Relaxed structures from a DFT study of Hf on Si's site next to interstitial O in SiO2 (P3221)

They can include metastable forms, forms that only their symmetry keeps from distorting, and reference structures, such as a clean host or a free molecule. Many lattices were held, and may come from another functional. Learned potentials proposed many of the starting structures, and made any amorphous part.

A supercell with the defect (1 Hf, 97 O and 47 Si atoms, charge -2), relaxed in r2SCAN:
145
Lattice="-12.2981 4.2602 0 -2.4596 -12.7805 0 7.3788 4.2602 10.8321" pbc="T T T"
Si -10.994 -1.906 0.049
Si -6.056 -1.961 0.061
Si -1.182 -2.041 0.099
O -2.13 -6.36 0.293
O -12.067 -6.056 0.535
O -4.652 -10.25 0.611
O -11.975 2.427 0.613
O -7.071 -6.008 0.696
O -9.558 -1.639 0.721
O -7.096 2.475 0.703
O -4.618 -1.76 0.77
O -2.221 -11.069 1.128
O -4.603 -6.796 1.138
O -9.566 -6.676 1.115
O -11.998 -2.54 1.138
O -9.536 1.624 1.052
O -7.113 -2.461 1.18
O -4.622 1.773 1.156
O -2.144 -2.469 1.318
Si -1.244 -6.667 1.617
Si -11.046 -6.47 1.72
Si -3.673 -10.79 1.78
Si -6.04 -6.536 1.829
Si -10.978 1.845 1.779
Si -6.066 1.994 1.839
Si -8.557 -2.206 1.854
Si -3.608 -2.248 1.94
O -1.7 -8.083 2.269
O -11.482 -7.868 2.387
O -1.772 0.62 2.427
O -6.553 -7.93 2.463
O 0.757 -3.724 2.451
O -9.129 -3.582 2.473
O -4.108 -3.649 2.546
O -6.519 0.613 2.546
O -1.462 -5.488 2.637
O -11.069 -5.299 2.832
O 1.478 -1.205 2.871
O -3.594 -9.701 2.97
O -5.927 -5.447 3.016
O -8.417 -1.123 3.032
O -6.01 3.148 2.973
O -3.575 -1.128 3.111
Si -2.593 -8.553 3.533
Si -9.948 4.227 3.521
Si -7.537 -8.491 3.62
Si -10.165 -4.18 3.574
Si -4.995 -4.32 3.712
Si -7.475 -0.013 3.699
Si -2.66 0.079 3.668
Hf -0.39 -4.519 3.978
O -3.443 -7.371 4.191
O -8.434 -7.286 4.191
O -11.079 -3.042 4.243
O 1.396 1.096 4.168
O -3.624 1.243 4.24
O -5.952 -3.18 4.349
O -8.383 1.148 4.335
O -1.346 -2.86 4.386
O -1.648 -9.183 4.679
O -9.318 -4.907 4.74
O -8.986 3.668 4.698
O -4.065 -4.942 4.871
O -6.564 -0.678 4.862
O -1.705 -0.352 4.903
O -4.242 3.676 4.853
O 1.331 -4.777 4.973
Si 1.294 2.214 5.33
Si -8.697 -6.231 5.385
O -1.08 -5.764 5.395
Si -8.495 2.322 5.43
Si -3.758 -6.433 5.485
Si 1.463 -6.273 5.535
Si -5.975 -2.042 5.495
Si -1.178 -1.759 5.518
Si -3.662 2.307 5.46
O -9.247 -2.216 5.887
O 0.36 -1.628 6.012
O -5.171 -6.997 6.061
O -4.49 -1.738 6.058
O 2.703 2.485 6.054
O -7.038 2.576 6.078
O -2.201 2.565 6.081
O -7.391 -5.798 6.205
O 0.253 1.678 6.436
O -7.211 5.864 6.473
O 2.799 -2.344 6.625
O -4.626 1.75 6.639
O 0.608 -6.717 6.829
O -2.837 -6.508 6.769
O -6.846 -2.574 6.754
O -2.031 -2.189 6.83
Si -1.114 -6.432 6.953
Si -6.262 -6.514 7.114
Si -8.398 -2.465 7.212
Si 1.303 -2.181 7.206
Si 3.702 1.962 7.203
Si -1.122 2.059 7.178
Si -3.559 -2.128 7.325
Si -6.099 1.997 7.257
O 0.812 -3.567 7.831
O -6.692 0.614 7.836
O -1.255 -7.889 7.884
O 3.159 0.599 7.862
O -1.659 0.708 7.879
O -4.358 4.96 7.885
O -8.89 -3.787 7.985
O -4.033 -3.516 7.967
O 3.75 -5.482 8.238
O -5.788 -5.445 8.218
O -1.132 -5.27 8.163
O -0.868 3.211 8.264
O 1.274 -1.099 8.417
O 3.885 3.056 8.37
O -3.638 -0.971 8.454
O -6.048 3.068 8.461
Si -0.176 -4.255 8.914
Si -7.661 -0.08 8.932
Si 0.108 4.349 8.909
Si -4.999 -4.289 9
Si -2.586 0.101 9.049
Si 2.332 -8.585 9.061
Si 2.266 -0.008 9.055
Si -5.18 4.274 9.087
O 3.594 -3.267 9.547
O -6.061 -3.245 9.648
O -0.906 5.43 9.576
O 1.394 -7.444 9.687
O -1.043 -3.098 9.667
O -3.461 1.281 9.688
O 1.406 1.144 9.764
O 6.127 1.078 9.778
O 0.727 -4.936 10.087
O -6.728 -0.729 10.085
O 3.237 -0.705 10.141
O -4.121 -4.913 10.199
O -1.627 -0.576 10.161
O -4.168 3.717 10.218
O 0.873 3.667 10.191
O 5.651 3.588 10.289
Si 3.703 -2.141 10.705
Si 1.274 -6.274 10.783
Si -6.157 -2.078 10.762
Si -1.127 -1.971 10.811
Si -1.123 6.46 10.788
